Relaxed point defects in LaCuCdP2 (P3m1)

Each is one defect in a periodic cell, named by the atoms that it adds and removes. Nearby atoms may have rearranged, and its site needn't be the most stable one. Unless it was free, the lattice is the bulk crystal's, which may come from another functional.

P in place of one La atom (Cd10Cu10La9P21, charge -4), loosely relaxed in r2SCAN:
50
Lattice="6.237 3.6009 7.1404 -4.158 7.2019 7.1404 -4.158 -7.2019 7.1404" pbc="T T T"
Cd 2.039 1.125 4.314
Cd -1.939 1.222 4.6
P 4.106 2.289 5.231
P -2.043 -1.223 5.516
P 0.086 2.408 5.563
La -2.149 -3.764 7.076
La 2.33 3.666 7.106
La -4.137 -0.028 7.174
La 0.077 -0.039 7.22
La -2.094 3.675 7.16
P 2.148 1.26 8.841
P -4.103 -2.431 8.909
P 0.01 -2.441 8.883
P -2.016 1.205 8.926
P -0.002 4.839 8.919
Cu -4.029 -4.846 8.995
P -4.128 4.795 8.978
Cu -2.133 6.037 9.139
Cu 0.066 2.449 9.213
Cu 4.222 2.386 9.209
Cu 1.967 6.108 9.249
Cu -2.035 -1.25 9.263
Cu -4.111 2.411 9.283
P 3.848 4.776 9.309
Cu 2.156 -1.169 9.576
Cd 2.126 1.376 11.413
Cd -4.193 -2.473 11.488
Cd 0.034 -2.48 11.503
Cd -6.258 1.104 11.515
Cd -2.069 1.198 11.488
Cd -4.164 4.784 11.506
Cd -0.015 4.821 11.486
Cd 2.096 8.408 11.521
P 2.108 -1.067 12.124
P -6.209 -1.25 12.503
P -2.094 -1.208 12.456
P -4.147 2.369 12.538
P 0.008 2.417 12.52
P -2.084 5.958 12.609
P 2.088 5.978 12.574
La 0.029 -0.118 14.256
La -4.214 0.003 14.269
La -2.05 3.603 14.349
La 0.045 7.262 14.273
P 1.043 -2.643 14.739
P -6.146 1.172 16.07
P -2.04 1.228 16.064
P 0.083 4.793 16.05
Cu 0.051 2.366 16.408
Cu -4.128 2.387 16.486

P in place of one La atom (Cd10Cu10La9P21, charge -1, atomic moments summing to 0.6 μB), loosely relaxed in r2SCAN:
50
Lattice="6.237 3.6009 7.1404 -4.158 7.2019 7.1404 -4.158 -7.2019 7.1404" pbc="T T T"
Cd 2.08 1.135 4.25
Cd -2.112 1.123 4.404
P 4.134 2.383 5.092
P -0.021 2.422 5.203
P -2.111 -1.265 5.436
La 2.143 3.546 6.96
La 0.001 -0.06 7.104
La -2.118 3.628 7.088
La -2.225 -3.776 7.187
P -4.364 -5.904 8.06
P 2.116 1.198 8.744
P -0.003 -2.422 8.866
P -4.105 -2.275 8.937
P -2.024 1.204 8.9
P -4.14 4.681 8.918
P 0.086 4.736 8.872
P 4.087 4.529 8.997
Cu 4.218 2.217 9.166
Cu -4.134 2.344 9.236
Cu 0.064 2.369 9.167
Cu -2.013 -1.182 9.274
Cu -2.083 5.768 9.276
Cu 2.114 5.99 9.312
Cu 2.135 -1.145 9.526
Cu -4.096 -4.447 9.958
Cd 2.037 1.408 11.325
Cd -0.079 4.766 11.449
Cd -0.006 -2.318 11.492
Cd -4.251 -2.192 11.533
Cd -6.279 1.157 11.503
Cd -2.144 1.239 11.474
Cd -4.242 4.712 11.47
Cd 2.18 8.405 11.523
P 2.082 -1.009 12.106
P 2.049 5.973 12.435
P -0.041 2.389 12.527
P -2.136 5.951 12.499
P -6.287 -1.152 12.616
P -2.089 -1.156 12.551
P -4.212 2.359 12.622
La 0.152 -0.1 14.221
La 0.021 7.208 14.187
La -4.18 -0.01 14.327
La -2.098 3.585 14.325
La 2.082 3.607 14.25
P -6.592 0.803 16.009
P -1.97 1.158 16.043
P 0.039 4.808 16.03
Cu 0.04 2.419 16.41
Cu -3.672 2.639 17.001

P in place of one La atom (Cd10Cu10La9P21, charge -3, atomic moments summing to 0.6 μB), loosely relaxed in r2SCAN:
50
Lattice="6.237 3.6009 7.1404 -4.158 7.2019 7.1404 -4.158 -7.2019 7.1404" pbc="T T T"
Cd 2.014 1.131 4.315
Cd -1.971 1.153 4.616
P 4.104 2.314 5.205
P -2.034 -1.234 5.531
P 0.054 2.408 5.527
La -2.095 -3.728 7.102
La 2.245 3.665 7.072
La -4.123 -0.03 7.182
La 0.077 -0.025 7.243
La -2.088 3.664 7.154
P 5.123 4.323 7.591
P -4.116 -2.483 8.903
P 0.021 -2.429 8.893
P -2.011 1.199 8.939
P 2.209 1.326 8.866
P 0.006 4.845 8.924
Cu -4.131 -4.954 9.047
Cu 4.356 2.511 8.994
P -4.088 4.772 8.991
Cu -2.119 6.038 9.143
Cu 0.076 2.461 9.235
Cu 1.961 6.099 9.23
Cu -2.039 -1.267 9.294
Cu -4.105 2.396 9.303
P 3.945 4.967 9.301
Cu 2.212 -1.147 9.599
Cd 2.122 1.363 11.432
Cd 0.029 -2.454 11.491
Cd -4.221 -2.45 11.479
Cd -6.261 1.122 11.521
Cd -2.077 1.218 11.495
Cd -4.155 4.796 11.518
Cd -0.022 4.814 11.496
Cd 2.095 8.408 11.503
P 2.103 -1.07 12.183
P -2.101 -1.201 12.446
P -6.236 -1.236 12.508
P -4.15 2.379 12.54
P 0.005 2.407 12.541
P -2.073 5.972 12.626
P 2.089 5.973 12.563
La 0.038 -0.143 14.217
La -4.214 0.012 14.246
La 0.069 7.265 14.269
La -2.058 3.603 14.352
P -2.056 1.215 16.035
P -6.194 1.166 16.065
P 0.084 4.791 16.058
Cu 0.05 2.335 16.416
Cu -4.153 2.388 16.52

P in place of one Cu atom (Cd10Cu9La10P21, charge +2), loosely relaxed in r2SCAN:
50
Lattice="6.237 3.6009 7.1404 -4.158 7.2019 7.1404 -4.158 -7.2019 7.1404" pbc="T T T"
Cd -2.084 1.204 4.407
Cd 2.07 1.184 4.426
P -2.088 -1.203 5.34
P 4.151 2.39 5.378
P 0.014 2.395 5.521
La -2.084 -3.603 7.048
La 2.085 3.589 7.149
La 0.02 -0.02 7.164
La -2.065 3.606 7.155
P -4.169 -2.444 8.927
P 0.02 -2.418 8.904
P -2.074 1.169 8.91
P 2.136 1.227 8.927
P -4.103 4.825 8.905
P 0.065 4.833 8.926
P 4.254 4.868 8.916
Cu -2.063 -1.244 9.336
Cu 2.116 -1.219 9.319
Cu -4.126 2.394 9.291
Cu 0.012 2.397 9.323
Cu -2.039 6.011 9.337
Cu 2.11 6.057 9.331
P -4.185 -4.81 9.389
Cu 4.229 2.382 9.356
Cd -4.181 -2.42 11.545
Cd -0.029 -2.427 11.459
Cd -6.261 1.207 11.456
Cd -2.118 1.222 11.452
Cd 2.045 1.199 11.468
Cd -4.163 4.8 11.465
Cd -0.03 4.807 11.479
Cd 2.04 8.387 11.457
P -6.266 -1.211 12.47
P -2.095 -1.198 12.476
P 2.053 -1.207 12.48
P -4.181 2.401 12.498
P -0.024 2.408 12.485
P -2.09 5.99 12.514
P 2.072 5.999 12.494
La 0 0.014 14.148
La -4.15 -0.021 14.199
La 2.074 3.617 14.213
La -2.068 3.61 14.263
La 0.01 7.192 14.291
P -2.079 1.194 16.036
P -6.219 1.216 16.091
P 0.049 4.774 16.051
Cu -4.154 2.415 16.442
Cu -0.017 2.377 16.478
La -2.052 3.594 21.327

P in place of one Cu atom (Cd10Cu9La10P21, charge +1, atomic moments summing to 0.7 μB), loosely relaxed in r2SCAN:
50
Lattice="6.237 3.6009 7.1404 -4.158 7.2019 7.1404 -4.158 -7.2019 7.1404" pbc="T T T"
Cd -2.097 1.173 4.441
Cd 2.059 1.204 4.369
P -2.103 -1.241 5.412
P 0.006 2.378 5.44
P 4.169 2.396 5.425
La -4.108 -7.109 7.128
La -2.167 -3.7 7.136
La 2.088 3.603 7.135
La 0.019 -0.04 7.181
La -2.07 3.604 7.172
P -0.004 -2.437 8.888
P -2.074 1.162 8.928
P 2.135 1.241 8.91
P -4.106 4.84 8.936
P 0.078 4.789 8.925
P -4.311 -4.735 9.011
P -4.248 -2.341 8.973
P 4.155 4.908 9.018
Cu -2.101 -1.258 9.328
Cu -4.125 2.401 9.293
Cu 0.023 2.393 9.307
Cu -1.996 5.961 9.314
Cu 2.092 6.075 9.325
Cu 2.105 -1.215 9.408
Cu 4.221 2.386 9.362
Cd -0.045 -2.47 11.438
Cd -6.213 1.161 11.444
Cd 2.055 1.245 11.449
Cd -4.213 -2.442 11.542
Cd -2.131 1.226 11.468
Cd -4.176 4.801 11.496
Cd -0.034 4.834 11.479
Cd 2.049 8.399 11.473
P 2.061 -1.207 12.313
P -6.272 -1.208 12.544
P -2.087 -1.215 12.451
P -4.199 2.404 12.529
P -0.024 2.423 12.48
P -2.087 5.999 12.545
P 2.063 6.004 12.532
La 0.019 0.003 14.107
La -4.086 -0.026 14.212
La 2.07 3.626 14.233
La -2.077 3.605 14.276
La 0.012 7.221 14.302
P -2.026 1.207 16.049
P 0.044 4.798 16.039
P -5.953 1.054 16.117
Cu -4.094 2.402 16.432
Cu -0.009 2.425 16.433

P in place of one Cd atom (Cd9Cu10La10P21, charge +3), loosely relaxed in r2SCAN:
50
Lattice="6.237 3.6009 7.1404 -4.158 7.2019 7.1404 -4.158 -7.2019 7.1404" pbc="T T T"
La 0.027 0.022 0.093
Cd -2.077 1.113 4.301
P 2.047 1.199 4.34
P 3.849 2.225 5.046
P 0.246 2.234 5.089
P -2.109 -1.226 5.391
La -4.144 0.014 7.129
La -2.077 -3.568 7.156
La -0.018 -0.012 7.215
La -2.06 3.597 7.183
La 2.08 3.616 7.191
P -4.141 -2.379 8.906
P 0.023 -2.398 8.899
P -2.044 1.212 8.917
P 2.128 1.184 8.91
P -4.109 4.789 8.883
P 0.056 4.809 8.892
P 4.178 4.804 8.88
Cu -4.222 -4.74 9.333
Cu -2.072 -1.196 9.348
Cu 2.116 -1.225 9.313
Cu 4.181 2.395 9.3
Cu 2.13 6.021 9.32
Cu -4.109 2.389 9.354
Cu 0.045 2.391 9.35
Cu -2.04 5.924 9.424
Cd 2.068 8.362 11.439
Cd -4.188 -2.354 11.455
Cd -0.109 -2.365 11.459
Cd -6.264 1.199 11.485
Cd -2.129 1.215 11.485
Cd 2.03 1.175 11.483
Cd -4.235 4.826 11.454
Cd 0.068 4.854 11.45
P -2.089 6.326 12.212
P 2.027 -1.266 12.511
P -6.294 -1.212 12.536
P -2.146 -1.191 12.538
P -4.177 2.44 12.518
P -0.046 2.46 12.458
P 2.152 6.017 12.485
La 0.002 0.013 14.236
La -4.149 0.002 14.307
La -2.073 3.568 14.325
La 0.042 7.162 14.341
P -2.045 1.219 16.023
P 0.035 4.801 16.053
P -6.238 1.211 16.395
Cu 0.031 2.407 16.434
Cu -4.094 2.433 16.587

P in place of one Cd atom (Cd9Cu10La10P21, charge +2, atomic moments summing to 0.5 μB), loosely relaxed in r2SCAN:
50
Lattice="6.237 3.6009 7.1404 -4.158 7.2019 7.1404 -4.158 -7.2019 7.1404" pbc="T T T"
La 0.051 0.028 0.059
Cd -2.084 1.112 4.302
P 2.057 1.203 4.353
P 3.876 2.241 5.112
P 0.215 2.25 5.119
P -2.108 -1.231 5.394
La -4.136 0.01 7.13
La -2.069 -3.62 7.172
La -0.009 -0.014 7.187
La -2.067 3.597 7.18
La 2.096 3.605 7.178
P -4.14 -2.384 8.902
P 0.032 -2.393 8.906
P -2.043 1.209 8.916
P 2.122 1.195 8.911
P -4.107 4.79 8.885
P 0.054 4.806 8.9
P 4.186 4.811 8.884
Cu -2.062 -1.198 9.328
Cu 2.12 -1.207 9.306
Cu -4.117 2.389 9.327
Cu 0.04 2.394 9.332
Cu 4.185 2.4 9.286
Cu 2.128 6.019 9.313
Cu -4.202 -4.757 9.37
Cu -2.045 5.93 9.448
Cd 2.051 8.369 11.45
Cd -4.184 -2.374 11.456
Cd -0.108 -2.378 11.464
Cd -6.252 1.205 11.49
Cd -2.13 1.212 11.486
Cd 2.029 1.181 11.484
Cd -4.228 4.827 11.454
Cd 0.052 4.85 11.46
P -2.085 6.299 12.242
P 2.025 -1.255 12.496
P -6.285 -1.22 12.515
P -2.144 -1.194 12.539
P -4.168 2.448 12.511
P -0.044 2.453 12.48
P 2.137 6.014 12.488
La 0.004 0 14.247
La -4.187 0.04 14.322
La -2.089 3.576 14.321
La 0.04 7.188 14.326
P -2.048 1.222 16.033
P 0.032 4.803 16.051
P -6.248 1.2 16.292
Cu 0.032 2.408 16.43
Cu -4.106 2.434 16.593

La in place of one P atom (Cd10Cu10La11P19, charge +2), relaxed in r2SCAN:
50
Lattice="6.237 3.6009 7.1404 -4.158 7.2019 7.1404 -4.158 -7.2019 7.1404" pbc="T T T"
La 0.447 0.067 3.334
Cd -2.346 1.234 4.338
P -0.006 2.371 5.098
P 4.143 2.458 5.083
P -1.955 -1.208 5.244
La -2.033 3.611 7.03
La 2.068 3.557 6.972
La -2.066 -3.505 7.108
La -4.107 0.019 7.115
La 0.045 0.03 7.071
P -4.155 4.754 8.817
P -4.116 -2.273 8.917
P 0.112 -2.318 8.909
P -2.007 1.218 8.916
P 2.145 1.205 8.856
P 0.129 4.673 8.887
P 4.226 4.78 8.909
Cu -4.095 2.398 9.13
Cu 2.19 -1.143 9.2
Cu 0.062 2.346 9.228
Cu 4.148 2.365 9.156
Cu -2 -1.175 9.273
Cu 2.131 5.965 9.333
Cu -4.544 -4.374 9.788
Cu -1.994 4.99 9.79
Cd -1.8 -4.753 10.163
Cd -6.217 1.211 11.448
Cd 2.121 1.227 11.419
Cd -4.275 4.312 11.429
Cd -4.172 -2.203 11.512
Cd -0.003 -2.145 11.485
Cd -2.104 1.189 11.489
Cd 0.097 4.683 11.486
Cd 2.201 8.383 11.483
P -2.111 5.849 12.299
P 2.139 -1.153 12.538
P 0.04 2.342 12.502
P 2.009 6.035 12.499
P -2.122 -1.154 12.63
P -6.217 -1.138 12.582
P -4.176 2.238 12.757
La -0.042 7.2 14.109
La -2.019 3.6 14.248
La 0.056 0.023 14.281
La -4.168 -0.014 14.512
P 0.076 4.854 16.029
P -1.94 1.202 16.05
Cu 0.054 2.488 16.377
Cu -3.418 2.785 16.923
La -2.195 3.565 21.154

La in place of one P atom (Cd10Cu10La11P19, charge +4), loosely relaxed in r2SCAN:
50
Lattice="6.237 3.6009 7.1404 -4.158 7.2019 7.1404 -4.158 -7.2019 7.1404" pbc="T T T"
Cd -1.587 1.532 4.529
P -2.088 -1.119 5.225
P 3.923 2.432 5.377
La -2.085 -3.57 6.992
La -0.033 -0.07 7.143
La 6.134 3.509 7.187
La -2.182 3.563 7.193
La 2.135 3.598 7.576
P -4.212 -2.475 8.907
P -0.069 -2.44 8.917
P -2.132 1.117 8.903
P -4.197 4.72 8.925
P 2.018 1.095 8.967
P -0.088 4.743 8.982
Cu -4.366 -4.888 9.053
P 4.084 4.756 9.087
Cu -2.116 -1.247 9.25
Cu 2.029 -1.284 9.33
Cu -0.099 2.293 9.335
Cu -4.188 2.295 9.367
Cu -2.176 5.826 9.387
Cu 4.201 2.355 9.694
Cu 2.024 6.026 9.692
Cd -4.358 -0.991 11.016
Cd -0.911 7.595 11.02
La -2.75 -3.955 11.122
Cd 0.109 -2.296 11.462
Cd -2.102 1.207 11.468
Cd 2.037 1.202 11.51
Cd -6.441 1.289 11.496
Cd 0.002 4.621 11.542
Cd -4.165 4.771 11.49
Cd 2.103 8.439 11.516
P 2.074 5.988 12.391
P -2.212 -1.372 12.495
P -4.231 2.324 12.461
P -2.095 5.951 12.531
P -6.327 -1.178 12.611
P -0.065 2.293 12.561
P 1.988 -1.173 12.654
La -2.143 3.546 14.242
La 2.057 3.594 14.174
La -0.176 -0.044 14.302
La -4.248 -0.081 14.365
La -0.036 7.155 14.376
P -2.175 1.196 16.094
P -6.337 1.253 16.064
P -0.037 4.733 16.072
Cu -0.136 2.384 16.346
Cu -4.212 2.415 16.396

La in place of one P atom (Cd10Cu10La11P19, charge +6), loosely relaxed in r2SCAN:
50
Lattice="6.237 3.6009 7.1404 -4.158 7.2019 7.1404 -4.158 -7.2019 7.1404" pbc="T T T"
P -2.068 -1.165 5.369
P 3.955 2.434 5.36
La -2.029 -3.585 7
La -0.011 -0.122 7.315
La -2.208 3.577 7.294
La 2.178 3.609 7.531
Cu -4.26 -4.85 8.898
P -4.199 -2.469 8.889
P -2.105 1.149 8.931
P -4.163 4.747 8.947
P -0.085 -2.471 9.012
P 2.059 1.138 9.025
P -0.047 4.767 8.982
P 4.178 4.814 8.954
Cu -2.122 -1.209 9.312
Cu 2.067 -1.285 9.426
Cu -0.05 2.339 9.39
Cu -2.144 5.899 9.369
Cu 1.978 6.076 9.427
Cu -4.187 2.319 9.549
Cu 4.21 2.28 9.532
La -2.586 -3.881 10.953
Cd -4.344 -1.015 11.007
Cd -0.92 7.616 11.042
Cd 3.592 4.568 11.332
Cd 0.195 -2.281 11.531
Cd -6.406 1.248 11.534
Cd -2.07 1.222 11.487
Cd -4.151 4.817 11.498
Cd 2.114 8.425 11.478
Cd 2.046 1.186 11.569
Cd -0.075 4.689 11.555
P -4.201 2.347 12.42
P -2.172 -1.366 12.46
P -0.045 2.357 12.541
P -6.294 -1.251 12.588
P -2.138 6.029 12.578
P 1.988 6.048 12.551
P 2.05 -1.17 12.7
La -0.147 0.023 14.243
La -2.124 3.563 14.247
La -4.223 -0.078 14.297
La 2.039 3.604 14.296
La 2.026 10.683 14.277
La -0.058 7.156 14.419
P -6.293 1.21 16.028
P -2.16 1.198 16.068
P -0.045 4.74 16.118
Cu -4.179 2.373 16.373
Cu -0.147 2.382 16.373

La in place of one P atom (Cd10Cu10La11P19, charge +3, atomic moments summing to 0.4 μB), relaxed in r2SCAN:
50
Lattice="6.237 3.6009 7.1404 -4.158 7.2019 7.1404 -4.158 -7.2019 7.1404" pbc="T T T"
La 0.537 0.112 3.286
Cd -2.315 1.24 4.335
P -0.004 2.381 5.107
P 4.141 2.456 5.089
P -1.984 -1.204 5.243
La 2.076 3.563 6.978
La -2.094 -3.526 7.09
La -4.115 0.009 7.109
La 0.038 0.001 7.09
La -2.016 3.607 7.055
P 2.152 1.202 8.832
P -4.127 -2.268 8.905
P 0.11 -2.338 8.902
P -2.005 1.204 8.896
P -4.144 4.738 8.867
P 0.133 4.667 8.89
P 4.244 4.772 8.902
Cu 2.189 -1.149 9.202
Cu 0.071 2.336 9.233
Cu -4.078 2.366 9.188
Cu 4.164 2.365 9.178
Cu -2.004 -1.186 9.28
Cu 2.14 5.95 9.334
Cu -4.556 -4.36 9.785
Cu -1.97 4.986 9.828
Cd -1.815 -4.605 10.181
Cd -6.236 1.189 11.425
Cd 2.102 1.225 11.398
Cd -4.188 -2.188 11.496
Cd -0.015 -2.135 11.476
Cd -2.112 1.193 11.476
Cd -4.288 4.359 11.463
Cd 0.124 4.686 11.489
Cd 2.205 8.366 11.479
P -2.106 5.842 12.301
P 2.126 -1.152 12.509
P 0.032 2.344 12.491
P 2.027 6.034 12.512
P -6.23 -1.148 12.596
P -2.131 -1.148 12.617
P -4.201 2.233 12.711
La -0.048 7.191 14.113
La -2.037 3.565 14.242
La 0.045 0.023 14.27
La -4.184 -0.015 14.521
P 0.07 4.853 16.01
P -1.937 1.193 16.059
Cu 0.054 2.489 16.374
Cu -3.413 2.774 16.96
La -2.192 3.584 21.134

La in place of one P atom (Cd10Cu10La11P19, charge +5, atomic moments summing to 0.3 μB), loosely relaxed in r2SCAN:
50
Lattice="6.237 3.6009 7.1404 -4.158 7.2019 7.1404 -4.158 -7.2019 7.1404" pbc="T T T"
Cd -2.126 1.236 4.419
P -2.071 -1.168 5.32
P 3.917 2.43 5.355
La -2.055 -3.579 7.019
La -0.012 -0.059 7.221
La -2.158 3.56 7.246
La 2.132 3.591 7.531
Cu -4.299 -4.862 8.941
P -4.198 -2.477 8.897
P -0.048 -2.431 8.934
P -2.104 1.13 8.932
P -4.172 4.733 8.929
P 2.057 1.114 9.012
P -0.056 4.774 8.998
P 4.142 4.788 9.043
Cu -2.095 -1.244 9.314
Cu -2.155 5.874 9.343
Cu 2.059 -1.287 9.371
Cu -4.185 2.304 9.444
Cu -0.054 2.329 9.403
Cu 4.198 2.295 9.543
Cu 2.007 6.054 9.497
Cd -4.352 -0.965 10.992
Cd -0.917 7.602 11.018
La -2.79 -3.98 11.111
Cd 0.107 -2.309 11.479
Cd -2.091 1.216 11.485
Cd 2.046 1.193 11.549
Cd -6.433 1.284 11.522
Cd -4.147 4.79 11.486
Cd 2.101 8.433 11.497
Cd -0.003 4.658 11.556
P -4.219 2.34 12.444
P -2.207 -1.384 12.465
P -2.103 5.985 12.55
P 2.034 6.028 12.512
P -6.314 -1.21 12.592
P -0.049 2.325 12.554
P 1.996 -1.179 12.678
La -2.136 3.561 14.24
La -4.233 -0.072 14.318
La -0.172 -0.014 14.255
La 2.055 3.597 14.257
La 1.994 10.693 14.279
La -0.047 7.154 14.388
P -6.311 1.243 16.04
P -2.17 1.199 16.087
P -0.034 4.735 16.1
Cu -4.201 2.421 16.406
Cu -0.146 2.381 16.36

La in place of one Cu atom (Cd10Cu9La11P20, charge +2), loosely relaxed in r2SCAN:
50
Lattice="6.237 3.6009 7.1404 -4.158 7.2019 7.1404 -4.158 -7.2019 7.1404" pbc="T T T"
Cd -2.36 1.059 4.341
Cd 2.296 1.043 4.397
P -0.036 2.368 5.303
P -2.114 -1.239 5.38
P 4.177 2.409 5.398
La -1.985 -3.568 7.056
La -0.003 -0.031 7.144
La -2.101 3.601 7.137
La 2.032 3.557 7.095
P 0.044 -2.398 8.929
P -4.117 -2.153 8.896
P -2.041 1.216 8.894
P 2.083 1.174 8.919
P 3.968 4.67 8.876
P -4.124 4.8 8.921
P 0.028 4.775 8.878
Cu -2 -1.165 9.275
Cu 2.087 -1.205 9.257
Cu 4.161 2.325 9.281
Cu -4.13 2.399 9.337
Cu 0.023 2.395 9.281
Cu -2.021 5.916 9.278
Cu 2.051 6.026 9.273
La -4.157 -4.807 9.721
Cd -2.089 1.235 11.438
Cd -0.042 4.797 11.436
Cd 0.032 -2.405 11.483
Cd -4.187 -2.108 11.481
Cd -6.286 1.226 11.483
Cd 2.048 1.151 11.474
Cd -4.178 4.802 11.465
Cd 2.058 8.411 11.45
P -6.282 -1.175 12.531
P -2.043 -1.192 12.478
P -4.168 2.393 12.479
P 0.002 2.411 12.477
P -2.093 5.948 12.546
P 2.014 6.042 12.498
P 2.071 -1.207 12.648
La -4.086 -0.031 14.234
La -0.06 0.06 14.161
La 2.068 3.687 14.244
La 2.085 10.716 14.22
La -2.061 3.584 14.269
La 0.006 7.195 14.309
P -5.976 1.082 16.087
P -2.019 1.203 16.05
P 0.01 4.825 16.076
Cu -4.049 2.431 16.438
Cu -0.008 2.455 16.412

La in place of one Cd atom (Cd9Cu10La11P20, charge +1), loosely relaxed in r2SCAN:
50
Lattice="6.237 3.6009 7.1404 -4.158 7.2019 7.1404 -4.158 -7.2019 7.1404" pbc="T T T"
La 1.99 1.166 4.135
Cd -2.108 1.266 4.352
P -2.072 -1.133 5.351
P -0.062 2.413 5.538
P 4.121 2.37 5.466
La -2.063 -3.529 6.992
La -4.137 0.011 7.157
La -2.112 3.583 7.165
La -0.009 -0.003 7.32
La 2.076 3.62 7.271
P 0.021 -2.454 8.927
P -4.132 -2.411 8.89
P 4.214 4.839 8.922
Cu -4.156 -4.76 9.017
P -2.063 1.201 8.955
P 2.117 1.223 8.983
P 0.019 4.849 8.951
P -4.104 4.857 8.969
Cu -2.039 6.005 9.069
Cu 2.112 6.042 9.325
Cu -2.077 -1.252 9.364
Cu 2.106 -1.246 9.416
Cu -4.1 2.388 9.441
Cu 0 2.436 9.403
Cu 4.213 2.446 9.374
Cd -4.212 -2.47 11.457
Cd -0.034 -2.462 11.475
Cd -6.263 1.187 11.504
Cd -2.073 1.189 11.494
Cd 2.064 1.245 11.516
Cd -0.05 4.837 11.513
Cd -4.132 4.858 11.52
Cd 2.009 8.378 11.478
P -2.095 -1.253 12.446
P -4.151 2.417 12.439
P -6.271 -1.235 12.472
P 2.035 -1.195 12.454
P -0.012 2.424 12.507
P 2.039 6.008 12.541
P -2.083 5.974 12.708
La -4.105 -0.035 14.136
La -0.032 0.015 14.209
La -2.038 3.555 14.301
La 0.034 7.192 14.454
P -6.191 1.241 15.691
P -2.061 1.187 16.055
P 0.042 4.773 16.092
Cu -4.121 2.381 16.245
Cu 0.024 2.373 16.465
La -2.09 3.588 21.327

Cu in place of one P atom (Cd10Cu11La10P19, charge +2), loosely relaxed in r2SCAN:
50
Lattice="6.237 3.6009 7.1404 -4.158 7.2019 7.1404 -4.158 -7.2019 7.1404" pbc="T T T"
Cd -2.253 1.127 4.295
Cd 2.268 1.074 4.276
Cu 0.018 2.409 4.797
P -2.084 -1.186 5.354
P 4.114 2.429 5.386
La -2.07 -3.599 7.097
La -4.145 0.017 7.136
La 0 -0.059 7.194
La -2.097 3.625 7.207
La 2.122 3.635 7.186
P -4.141 -2.421 8.924
P 0.013 -2.397 8.902
P -2.048 1.199 8.9
P 2.11 1.206 8.896
P -4.124 4.798 8.914
P 0.041 4.805 8.909
P 4.189 4.805 8.931
Cu 0.032 2.4 9.236
Cu -2.074 -1.21 9.311
Cu 2.108 -1.22 9.331
Cu -4.143 2.387 9.348
Cu 4.19 2.381 9.33
Cu -2.049 6.005 9.333
Cu 2.1 6.026 9.334
Cu -4.142 -4.787 9.435
Cd -4.211 -2.176 11.422
Cd -0.034 -2.39 11.462
Cd -6.283 1.192 11.478
Cd -2.107 1.202 11.466
Cd 2.046 1.197 11.467
Cd -4.191 4.782 11.48
Cd -0.026 4.78 11.476
Cd 2.041 8.419 11.478
P -2.111 -1.222 12.513
P 2.045 -1.199 12.502
P -4.184 2.378 12.492
P -0.017 2.392 12.503
P -2.114 5.996 12.508
P 2.072 6.018 12.511
P -6.271 -1.219 12.552
La 0.002 0.02 14.242
La -4.153 -0.016 14.287
La -2.081 3.597 14.255
La -0.01 7.19 14.302
P -6.245 1.228 16.057
P -2.049 1.215 16.065
P 0.021 4.796 16.061
Cu -4.13 2.408 16.43
Cu 0.017 2.408 16.418
La -2.072 3.585 21.399

Cu in place of one P atom (Cd10Cu11La10P19, charge -2, atomic moments summing to 0.9 μB), relaxed in r2SCAN:
50
Lattice="6.237 3.6009 7.1404 -4.158 7.2019 7.1404 -4.158 -7.2019 7.1404" pbc="T T T"
Cd -2.008 1.176 4.388
Cd 1.965 1.163 4.375
P 4.139 2.395 5.333
P -2.134 -1.267 5.399
Cu -0.003 2.433 5.369
La -2.066 3.615 7.019
La 2.077 3.61 7.047
La -4.149 -0.009 7.125
La -0.001 -0.008 7.075
La -4.151 7.201 7.149
La -2.087 -3.617 7.195
P 0.032 -2.383 8.922
P -2.043 1.23 8.9
P 2.108 1.208 8.91
P -4.126 4.798 8.914
P 0.024 4.799 8.911
P 4.166 4.775 8.941
P -4.112 -2.38 8.97
Cu 0.023 2.414 9.111
Cu -4.122 2.414 9.223
Cu 4.171 2.391 9.243
Cu -2.055 5.98 9.23
Cu -2.063 -1.176 9.277
Cu 2.11 -1.187 9.253
Cu 2.098 5.97 9.307
Cu -4.139 -4.821 9.517
Cd -0.02 -2.38 11.484
Cd 2.017 1.196 11.47
Cd -6.277 1.255 11.475
Cd -2.102 1.255 11.459
Cd -4.208 4.792 11.477
Cd -0.033 4.784 11.464
Cd 2.057 8.402 11.483
Cd -4.152 -2.427 11.603
P 2.054 -1.189 12.55
P -6.287 -1.127 12.479
P -2.033 -1.105 12.52
P -2.095 5.939 12.532
P 2.047 5.984 12.491
P -4.184 2.404 12.551
P -0.019 2.403 12.555
La 0.012 7.202 14.234
La -4.14 -0.023 14.252
La 0.032 -0.017 14.341
La -2.077 3.588 14.286
P -6.209 1.172 16.07
P -2.043 1.191 16.069
P 0.035 4.819 16.054
Cu -4.139 2.374 16.452
Cu 0.043 2.407 16.465

Cu in place of one P atom (Cd10Cu11La10P19, charge -4), relaxed in r2SCAN:
50
Lattice="6.237 3.6009 7.1404 -4.158 7.2019 7.1404 -4.158 -7.2019 7.1404" pbc="T T T"
Cd 1.921 1.288 4.443
Cd -1.965 1.266 4.458
P 4.206 2.412 5.332
P -2.155 -1.301 5.394
Cu -0.009 2.411 5.613
La -0.017 -0.021 7.008
La -2.128 3.631 6.967
La 2.107 3.618 7.027
La -2.083 -3.619 7.204
La -4.14 7.204 7.175
Cu -0.004 2.413 8.829
P 0.031 -2.395 8.935
P -4.106 -2.344 8.932
P -2.064 1.237 8.89
P 2.085 1.204 8.916
P -4.149 4.8 8.931
P 0.021 4.793 8.896
P 4.187 4.775 8.982
Cu -4.142 2.418 9.147
Cu -2.054 -1.156 9.233
Cu 2.093 -1.177 9.187
Cu 4.14 2.394 9.214
Cu -2.053 5.971 9.222
Cu 2.109 5.958 9.314
Cu -4.107 -4.808 9.59
Cd -2.108 1.233 11.439
Cd -0.067 4.75 11.438
Cd 0.003 -2.372 11.493
Cd 2.002 1.181 11.46
Cd -6.263 1.253 11.469
Cd -4.229 4.77 11.477
Cd 2.079 8.41 11.466
Cd -4.131 -2.559 11.57
P -6.247 -1.133 12.447
P -2.032 -1.118 12.522
P -2.108 5.934 12.48
P 1.974 5.992 12.467
P 2.071 -1.201 12.578
P -4.179 2.391 12.574
P -0.034 2.38 12.571
La 2.096 3.607 14.214
La -0.025 7.235 14.183
La -4.144 -0.036 14.253
La -2.085 3.604 14.271
La 0.046 -0.031 14.363
P -2.032 1.194 16.049
P 0.025 4.833 16.038
P -6.187 1.159 16.094
Cu 0.044 2.429 16.424
Cu -4.141 2.356 16.465
